Relaxed surfaces of CuGaZnS3 (I212121)

Miller indices refer to the conventional cell with roughly a = 5.3 Å, b = 5.3 Å, c = 31.8 Å. A slab's termination, or an adsorbate's site, needn't be the most stable one. Unless it was free, the lattice is the bulk crystal's, which may come from another functional.

A (110) slab (12 Cu, 12 Ga, 36 S and 12 Zn atoms), relaxed in r2SCAN with the first 24 atoms held:
72
Lattice="7.555 0 0 -3.7775 15.8944 0 0 0 23.6022" pbc="T T F"
S 2.821 2.611 10.847
S -0.959 13.284 10.849
S 6.616 2.611 10.87
Ga 0.941 3.929 10.859
Cu 4.718 3.903 10.859
S -0.955 7.947 10.865
S 2.836 7.947 10.852
Zn 0.941 9.309 10.859
Zn 4.718 9.309 10.859
S 2.841 13.284 10.868
Cu -2.837 14.602 10.859
Ga 0.941 14.578 10.859
S 4.704 0 12.74
Ga 2.823 1.316 12.747
Cu 6.6 1.293 12.747
S 4.718 5.22 12.74
Zn -0.955 6.586 12.747
Zn 2.823 6.585 12.747
S 4.719 10.674 12.741
Cu -0.955 11.991 12.747
Ga 2.823 11.965 12.747
S 0.941 0 12.754
S 0.927 5.22 12.755
S 0.926 10.674 12.754
S 2.814 2.584 6.787
S 2.805 13.248 6.77
S -0.941 7.874 6.94
S 2.844 7.917 6.957
S 6.571 2.533 7.072
S -0.959 13.228 7.094
Zn 0.934 8.967 7.486
Zn 4.747 8.981 7.512
Cu 0.982 3.518 7.559
Ga 4.605 3.51 7.594
Ga -2.963 14.152 7.605
Cu 1.014 14.225 7.585
Cu 2.884 1.497 8.787
Cu 2.875 12.193 8.796
Zn -0.935 6.615 8.885
Zn 2.814 6.634 8.877
S 1.013 0.041 8.975
S 4.712 0.043 9.014
Ga 6.647 1.286 8.973
S 0.947 5.244 8.983
S 4.703 5.265 9
S 1.027 10.704 8.961
S 4.71 10.722 8.993
Ga -0.891 11.943 8.965
S 2.778 2.649 14.616
S 6.627 2.662 14.6
Ga 4.694 3.901 14.643
S -0.952 7.974 14.622
S 2.802 13.337 14.59
S -0.866 13.351 14.622
Ga -2.811 14.567 14.64
S 2.81 7.936 14.658
Zn 0.957 9.335 14.712
Zn 4.68 9.323 14.707
Cu 0.94 4.092 14.808
Cu 0.992 14.816 14.821
Cu 2.871 0.929 16.034
Ga 6.451 0.894 15.992
Ga -0.964 11.607 16.036
Cu 2.839 11.628 16.028
Zn -0.887 6.22 16.083
Zn 2.721 6.183 16.115
S -2.891 15.845 16.514
S 4.701 5.131 16.552
S 0.932 10.645 16.625
S 4.719 10.614 16.64
S 0.904 5.16 16.827
S 0.899 15.869 16.84

A (106) slab (24 Cu, 24 Ga, 72 S and 24 Zn atoms), relaxed in r2SCAN:
144
Lattice="5.3323 0 0 0 45.1855 0 0 0 23.6782" pbc="T T F"
S 0.03 0.881 6.796
S 5.298 15.975 6.895
S 0.001 27.175 6.87
S 5.301 31.022 6.922
S 0.063 34.817 6.861
S 5.328 4.617 7.003
S 0.003 8.451 7.004
S 0.078 19.671 7.032
S 5.271 42.306 6.989
S 5.268 12.261 7.088
S 0.017 38.54 7.124
S 5.32 23.365 7.153
Zn 1.017 29.075 7.444
Ga 0.994 2.658 7.545
Zn 1.038 32.895 7.511
Zn 1.043 6.551 7.561
Zn 1.035 10.363 7.622
Cu 0.992 25.335 7.564
Cu 1.009 40.489 7.64
Cu 0.962 44.214 7.556
Cu 0.978 14.159 7.667
Ga 0.97 17.692 7.714
Ga 1.01 36.635 7.68
Ga 1.033 21.514 7.821
Cu 4.231 0.825 8.779
Zn 4.131 27.204 8.792
Cu 4.188 34.812 8.821
Zn 4.011 4.628 8.945
Zn 4.084 8.465 8.949
Cu 4.279 15.931 8.935
Zn 4.067 31.011 8.867
Ga 4.129 42.363 8.873
S 2.743 2.673 8.977
Ga 4.066 12.259 8.982
Cu 4.147 19.612 8.974
Ga 4.033 23.516 9.044
S 2.707 25.334 8.992
S 2.739 29.101 8.973
S 2.756 32.963 9.009
S 2.802 36.653 9.017
Ga 4.03 38.661 8.987
S 2.726 40.48 9.039
S 2.729 44.209 8.967
S 2.732 6.56 9.055
S 2.752 10.369 9.111
S 2.745 14.155 9.062
S 2.727 17.789 9.12
S 2.835 21.512 9.119
S 0.069 0.832 10.798
S 0.028 27.244 10.84
S 0.109 34.766 10.787
Cu 1.402 36.684 10.837
Ga 1.409 44.133 10.84
Zn 1.421 2.718 10.921
S 0.069 4.624 10.859
S 0.032 8.455 10.926
S 0.018 12.204 10.926
Ga 1.401 14.023 10.929
S 0.076 19.638 10.918
Cu 1.393 21.525 10.909
S 0.058 23.404 10.894
Zn 1.38 25.355 10.931
Zn 1.398 29.122 10.872
S 0.054 31.038 10.869
Ga 1.42 32.883 10.882
S 0.044 38.525 10.865
Cu 1.358 40.431 10.872
S 0.035 42.294 10.866
Zn 1.39 6.563 10.996
Cu 1.363 10.325 10.952
S 0.069 15.939 10.953
Ga 1.438 17.763 11.044
Ga 4.104 34.801 12.634
Zn 4.056 0.815 12.682
Zn 4.046 27.209 12.747
S 2.735 36.625 12.725
Ga 4.067 38.541 12.749
Cu 4.029 42.239 12.726
S 2.736 2.754 12.819
Zn 4.088 4.66 12.757
Ga 4.075 8.431 12.838
S 2.701 10.27 12.812
Cu 4.024 12.133 12.806
S 2.71 14.039 12.813
Cu 4.068 15.88 12.841
Ga 4.086 19.681 12.796
S 2.72 21.526 12.809
Zn 4.064 23.441 12.806
S 2.694 25.32 12.838
S 2.725 29.16 12.784
Cu 4.059 31.038 12.77
S 2.742 32.925 12.76
S 2.684 40.359 12.752
S 2.698 44.109 12.752
S 2.735 6.546 12.88
S 2.775 17.798 12.891
S 0.066 0.818 14.623
S 0.06 12.084 14.639
Ga 1.367 29.048 14.635
S 0.168 31.052 14.559
S 0.06 34.775 14.558
S 0.079 38.409 14.616
S 0.086 42.194 14.567
Zn 1.345 2.751 14.733
S 0.077 4.705 14.701
S 0.063 8.355 14.711
Ga 1.364 13.903 14.691
S 0.136 15.911 14.661
S 0.09 19.601 14.67
S 0.073 23.463 14.705
S 0.041 27.23 14.686
Cu 1.48 32.952 14.704
Cu 1.613 36.632 14.743
Ga 1.4 40.305 14.696
Zn 1.418 44.099 14.729
Ga 1.463 10.201 14.805
Zn 1.401 21.552 14.811
Cu 1.564 6.553 14.899
Cu 1.522 17.752 14.857
Zn 1.465 25.36 14.886
Ga 3.699 31.049 15.857
Cu 3.675 12.075 16.038
Ga 3.676 15.929 15.998
Ga 3.636 34.872 15.964
Cu 3.644 38.405 16.011
Zn 3.709 0.828 16.117
Ga 3.66 4.72 16.133
Cu 3.628 8.35 16.122
Cu 3.658 27.229 16.115
Zn 3.701 42.201 16.056
Zn 3.704 19.669 16.167
Zn 3.683 23.489 16.234
S 2.654 29.198 16.525
S 2.683 14.023 16.554
S 2.744 32.893 16.646
S 2.601 40.303 16.59
S 2.662 2.762 16.675
S 2.605 10.257 16.689
S 2.669 44.113 16.674
S 2.73 17.747 16.817
S 2.635 21.542 16.756
S 2.667 25.389 16.808
S 2.632 36.589 16.783
S 2.696 6.497 16.882

A (105) slab (12 Cu, 12 Ga, 36 S and 12 Zn atoms), relaxed in r2SCAN with the first 26 atoms held:
72
Lattice="5.3323 0 0 -2.6661 20.7764 0 0 0 26.2498" pbc="T T F"
S 2.68 11.571 10.991
Cu 3.999 9.702 11.164
S 2.656 7.851 11.356
Cu 3.999 6.001 11.547
S 2.68 4.131 11.72
Ga 3.999 2.26 11.896
S 2.666 0.404 12.096
Zn 1.333 19.281 12.232
S 0 17.384 12.372
Zn 1.333 15.474 12.526
S 0 13.562 12.678
Cu 1.333 11.699 12.845
S -0.014 9.849 13.036
Ga 1.333 7.996 13.227
S 0.01 6.128 13.403
Ga 1.333 4.259 13.579
S -0.014 2.406 13.77
Cu 1.333 0.557 13.96
S 2.667 19.47 14.128
Zn -1.333 17.558 14.28
S 2.666 15.648 14.434
Zn -1.333 13.751 14.573
S 2.666 11.851 14.71
Ga 3.999 9.996 14.91
S 2.68 8.124 15.085
Cu 3.999 6.255 15.259
S 2.36 11.154 7.012
S 2.63 7.522 7.643
Cu -1.404 12.363 7.747
S 2.649 3.819 7.753
Cu 3.628 9.55 7.917
S 2.558 0.078 8.144
Ga 3.625 5.675 8.379
S -0.079 17.072 8.374
Zn 3.65 1.964 8.564
Zn 0.974 18.974 8.826
Ga 1.432 11.449 9.04
S 0.058 13.332 8.959
Cu 1.044 15.379 9.175
S 0.005 9.61 9.327
Ga 1.302 7.773 9.485
Cu 1.48 3.975 9.736
S 0.067 5.815 9.724
S 0.029 2.171 10.045
Zn 1.348 0.201 10.106
Zn -1.226 17.178 10.34
S 2.688 19.093 10.35
S 2.708 15.309 10.626
Ga -1.328 13.433 10.823
S 2.641 4.402 15.447
Cu 4.061 2.606 15.694
S 2.757 0.706 15.755
Ga 1.315 19.508 15.99
S 0.001 17.694 16.19
S 0.023 13.941 16.454
Zn 1.436 15.835 16.463
Zn 1.354 12.052 16.699
S 0.032 10.092 16.759
Ga 0.983 0.813 17.089
S 0.058 6.439 17.079
Cu 1.465 8.275 17.075
Ga 1.329 4.497 17.365
S -0.043 2.695 17.627
Cu -1.727 17.802 17.595
S 2.596 19.791 17.868
Zn -1.691 14.094 17.98
Zn 3.657 10.312 18.245
Ga 3.604 6.572 18.437
S 2.605 16.018 18.403
S 2.568 12.209 18.658
S 2.656 8.458 19.037
S 2.68 4.714 19.128

A (110) slab (24 Cu, 24 Ga, 72 S and 24 Zn atoms), relaxed in r2SCAN:
144
Lattice="7.555 0 0 0 31.7888 0 0 0 25.4947" pbc="T T F"
S 2.761 13.24 6.742
S 2.781 2.694 6.774
S 6.584 7.932 6.954
S 2.807 7.954 6.977
S 6.567 2.601 7.106
S 6.579 13.257 7.147
Zn 0.905 8.993 7.528
Zn 4.706 8.994 7.544
Ga 4.595 3.486 7.634
Cu 0.96 3.583 7.603
Ga 4.542 14.07 7.645
Cu 1.011 14.198 7.646
S 0.972 21.153 8.6
Cu 2.853 1.454 8.7
S 1.042 0.013 8.79
Cu 2.856 12.238 8.807
S 4.718 16.063 8.768
S 4.747 26.605 8.787
S 0.977 26.65 8.828
S 4.747 0.104 8.944
Ga 6.768 1.217 8.934
Zn 2.8 6.62 8.874
Zn 6.581 6.619 8.871
S 4.736 21.119 8.899
S 0.913 5.293 9.047
S 4.686 5.29 9.039
S 1.005 10.749 9.005
S 4.665 10.752 9.029
Ga 6.623 11.93 9.009
S 0.953 15.876 9.102
Zn 6.718 22.181 9.342
Zn 2.759 22.211 9.372
Ga 2.882 27.611 9.415
Cu 6.617 27.628 9.429
Cu 6.591 16.919 9.532
Ga 2.89 16.727 9.949
Cu 0.887 20.148 10.641
Zn 0.937 25.313 10.704
Zn 4.774 25.277 10.678
Cu 0.956 30.693 10.709
S 2.811 2.701 10.794
S 2.815 8.002 10.832
S 6.58 8.033 10.831
Cu 4.595 14.787 10.786
Ga 4.753 19.947 10.835
S 2.842 23.948 10.844
S 6.643 23.907 10.814
Ga 4.757 30.611 10.753
S 6.622 2.616 10.916
Cu 4.751 3.932 10.906
Ga 0.897 3.97 10.925
Zn 0.937 9.362 10.94
Zn 4.683 9.36 10.942
S 2.766 13.336 10.871
S 6.445 13.278 10.893
S 6.638 18.642 10.902
S 2.773 18.747 10.86
S 2.831 29.331 10.851
S 6.663 29.32 10.894
Ga 0.784 14.521 11.005
Cu 2.797 17.236 12.611
S 0.964 0.047 12.711
S 4.674 0.09 12.747
Ga 2.811 1.442 12.658
Zn 2.805 6.681 12.73
Zn 6.587 6.709 12.727
S 4.749 15.984 12.748
S 0.96 21.221 12.683
S 4.715 21.214 12.736
S 0.957 26.636 12.684
S 4.74 26.593 12.669
Cu 2.868 27.924 12.652
Ga 6.602 27.917 12.686
S 0.907 5.326 12.812
S 4.708 5.319 12.759
S 0.911 10.742 12.81
S 4.683 10.698 12.826
Ga 2.821 12.023 12.809
Cu 6.555 12.03 12.843
S 0.904 15.941 12.783
Ga 6.611 17.336 12.837
Zn 2.836 22.603 12.768
Zn 6.618 22.575 12.765
Cu 6.626 1.342 12.883
Ga 1.083 30.416 14.49
S 2.785 2.747 14.593
S 6.65 2.853 14.635
S 2.76 13.426 14.601
S 6.592 13.436 14.644
S 2.8 18.51 14.579
Cu 4.671 19.827 14.589
Ga 0.971 19.865 14.569
Zn 0.93 25.257 14.555
Zn 4.74 25.254 14.552
S 2.978 29.173 14.602
S 6.657 29.231 14.624
Ga 4.67 4.052 14.66
S 2.779 8.013 14.68
S 6.581 8.054 14.651
Ga 4.666 14.717 14.742
S 6.612 18.595 14.701
S 2.843 23.927 14.664
S 6.608 23.897 14.662
Cu 4.828 30.682 14.709
Zn 0.931 9.419 14.791
Zn 4.649 9.383 14.817
Cu 0.912 14.799 14.785
Cu 0.981 4.253 14.854
Ga 6.532 0.832 15.545
Cu 2.831 1.024 15.962
Zn 6.663 6.317 16.122
Cu 2.806 11.734 16.066
Ga 6.541 11.716 16.08
Zn 2.704 6.286 16.153
S 0.955 21.187 16.448
S 0.914 31.771 16.393
S 4.737 21.184 16.456
S 0.863 26.643 16.49
S 4.758 26.646 16.466
Ga 2.799 27.824 16.486
S 4.687 5.225 16.596
S 4.676 15.998 16.551
Ga 2.655 17.111 16.56
Zn 2.842 22.514 16.624
Zn 6.623 22.514 16.621
S 4.705 0.169 16.726
S 4.676 10.711 16.708
S 0.891 10.756 16.667
S 0.826 15.907 16.705
Cu 6.567 28.133 16.687
Cu 6.57 17.348 16.795
S 0.896 5.258 16.895
Cu 0.857 30.092 17.849
Ga 4.828 19.38 17.861
Cu 0.908 19.477 17.891
Ga 4.881 29.965 17.85
Zn 0.963 24.888 17.967
Zn 4.717 24.889 17.95
S 2.844 29.151 18.348
S 2.855 18.495 18.389
S 2.839 23.827 18.541
S 6.616 23.848 18.517
S 6.642 18.589 18.72
S 6.662 29.134 18.753
